Relaxed structures: P-3m1 Ta2C(01-11) on Fm-3m Al(100)

4 cells of Ta2C(01-11) on 9 of Al(100), with [2-1-10] along [01-3]; the film is strained by +3.9% and −1.7% in the plane and −0.8% along its normal. The learned potential PET-MAD placed the film on the substrate, for up to three pairs of terminations. DFT then relaxed up to 6 Å on each side of the interface, with the rest of the substrate held and the rest of the film rigid, and the same atoms of each slab alone.

The interface (54 Al, 20 C and 40 Ta atoms), relaxed in r2SCAN+rVV10:
114
Lattice="2.8127 5.6254 0 -11.2508 2.8127 0 0 0 35.84" pbc="T T F"
Al -4.221 1.403 6.954
Al -1.409 1.403 6.954
Al -9.847 4.216 6.954
Al -7.034 4.216 6.954
Al -4.221 4.216 6.954
Al -1.409 4.216 6.954
Al 1.404 4.216 6.954
Al -7.034 7.028 6.954
Al -4.221 7.028 6.954
Al -8.441 2.811 8.983
Al -5.628 2.811 8.983
Al -2.815 2.811 8.983
Al -0.003 2.811 8.983
Al -8.441 5.624 8.983
Al -5.628 5.624 8.983
Al -2.815 5.624 8.983
Al -0.003 5.624 8.983
Al 2.81 5.624 8.983
Al -4.219 1.406 10.997
Al -1.407 1.406 10.997
Al -9.845 4.219 10.997
Al -7.032 4.219 10.997
Al -4.219 4.219 10.997
Al -1.407 4.219 10.997
Al 1.406 4.219 10.997
Al -7.032 7.031 10.997
Al -4.219 7.031 10.997
Al -2.845 2.792 12.948
Al 0.036 2.848 12.948
Al -11.218 2.833 12.969
Al -8.428 2.824 13.014
Al -5.669 2.842 13.002
Al -8.39 5.585 12.998
Al -5.634 5.602 12.996
Al -2.824 5.629 13
Al -0.017 5.643 13.002
Al -1.334 1.501 14.819
Al -1.46 4.207 14.924
Al 1.488 4.188 14.854
Al -4.337 1.505 15
Al -9.831 4.239 15.032
Al -4.176 4.192 14.966
Al -7.021 6.999 14.954
Al -4.274 6.978 14.964
Al -7.022 4.18 15.2
Al 0.07 5.703 16.45
Al -6.219 2.344 17.238
Al 0.758 3.338 17.242
Al -5.061 5.209 17.206
Al -0.439 0.955 17.286
Al -3.348 2.487 17.418
Al -8.867 3.532 17.445
Al -2.259 5.091 17.447
Al -7.657 6.455 17.475
Ta 0.323 5.658 19.211
Ta -1.084 2.86 19.299
Ta -6.703 4.26 19.305
Ta -5.292 7.071 19.306
C -3.108 2.128 19.465
C -8.726 3.538 19.51
C -1.706 4.953 19.462
C -7.319 6.353 19.51
Ta -5.137 1.419 19.618
Ta -10.752 2.81 19.646
Ta -3.761 4.237 19.629
Ta -9.348 5.619 19.643
Ta -2.951 2.044 21.634
Ta -1.548 4.865 21.629
Ta -8.577 3.45 21.659
Ta -7.173 6.268 21.66
C -5.007 1.348 21.777
C -10.639 2.757 21.796
C -3.601 4.158 21.787
C -9.229 5.565 21.796
Ta -5.663 3.461 21.947
Ta 1.358 4.869 21.942
Ta -4.257 6.278 21.948
Ta -0.04 2.057 21.951
Ta -4.825 1.254 23.965
Ta -10.45 2.66 23.965
Ta -3.419 4.067 23.965
Ta -9.044 5.473 23.965
C 0.152 1.958 24.131
C -5.474 3.365 24.131
C 1.558 4.771 24.131
C -4.067 6.177 24.131
Ta -1.903 1.255 24.299
Ta -7.528 2.662 24.299
Ta -0.496 4.068 24.299
Ta -6.122 5.474 24.299
Ta 0.352 1.886 26.32
Ta -5.274 3.292 26.32
Ta 1.758 4.699 26.32
Ta -3.867 6.105 26.32
C -1.713 1.171 26.483
C -7.338 2.577 26.483
C -0.307 3.983 26.483
C -5.932 5.39 26.483
Ta -2.362 3.268 26.576
Ta -7.987 4.674 26.576
Ta -0.955 6.081 26.576
Ta -6.581 7.487 26.576
Ta -1.643 1.12 28.596
Ta -7.268 2.526 28.596
Ta -0.236 3.933 28.596
Ta -5.862 5.339 28.596
Ta -4.259 2.419 28.831
Ta -9.884 3.825 28.831
Ta -2.853 5.232 28.831
Ta -8.478 6.638 28.831
C -2.258 3.179 28.892
C -7.883 4.585 28.892
C -0.851 5.991 28.892
C -6.477 7.398 28.892

The strained slab of P-3m1 Ta2C(01-11) alone (20 C and 40 Ta atoms), relaxed in r2SCAN+rVV10:
60
Lattice="2.8127 5.6254 0 -11.2508 2.8127 0 0 0 23.04" pbc="T T F"
C -3.115 2.18 6.715
C -8.741 3.586 6.715
C -1.709 4.993 6.715
C -7.334 6.399 6.715
Ta -1.093 2.904 6.797
Ta -6.719 4.31 6.797
Ta 0.313 5.716 6.797
Ta -5.313 7.123 6.797
Ta -5.127 1.444 7.041
Ta -10.752 2.851 7.041
Ta -3.721 4.257 7.041
Ta -9.346 5.663 7.041
Ta -2.954 2.067 9.034
Ta -8.579 3.474 9.034
Ta -1.548 4.88 9.034
Ta -7.173 6.287 9.034
C -5.007 1.38 9.179
C -10.632 2.787 9.179
C -3.6 4.193 9.179
C -9.226 5.599 9.179
Ta -0.04 2.088 9.352
Ta -5.665 3.495 9.352
Ta 1.367 4.901 9.352
Ta -4.259 6.307 9.352
Ta -4.819 1.29 11.355
Ta -10.444 2.696 11.355
Ta -3.412 4.102 11.355
Ta -9.038 5.509 11.355
C 0.158 1.994 11.521
C -5.468 3.4 11.521
C 1.564 4.806 11.521
C -4.061 6.213 11.521
Ta -1.896 1.291 11.689
Ta -7.522 2.697 11.689
Ta -0.49 4.104 11.689
Ta -6.115 5.51 11.689
Ta 0.358 1.922 13.71
Ta -5.267 3.328 13.71
Ta 1.764 4.735 13.71
Ta -3.861 6.141 13.71
C -1.707 1.206 13.874
C -7.332 2.613 13.874
C -0.3 4.019 13.874
C -5.926 5.425 13.874
Ta -2.355 3.304 13.967
Ta -7.981 4.71 13.967
Ta -0.949 6.116 13.967
Ta -6.575 7.523 13.967
Ta -1.637 1.156 15.986
Ta -7.262 2.562 15.986
Ta -0.23 3.968 15.986
Ta -5.856 5.375 15.986
Ta -4.253 2.455 16.221
Ta -9.878 3.861 16.221
Ta -2.847 5.267 16.221
Ta -8.472 6.674 16.221
C -2.251 3.214 16.283
C -7.877 4.621 16.283
C -0.845 6.027 16.283
C -6.47 7.433 16.283
